Relaxed crystal structures

HfZr3N4 (Pm-3m), relaxed in PBEsol:
{"group": "Pm-3m", "cell": {"a": 4.54}, "sites": [["Hf", "1a", 0, 0, 0], ["Zr", "3c", 0, 0.5, 0.5], ["N", "1b", 0.5, 0.5, 0.5], ["N", "3d", 0.5, 0, 0]]}
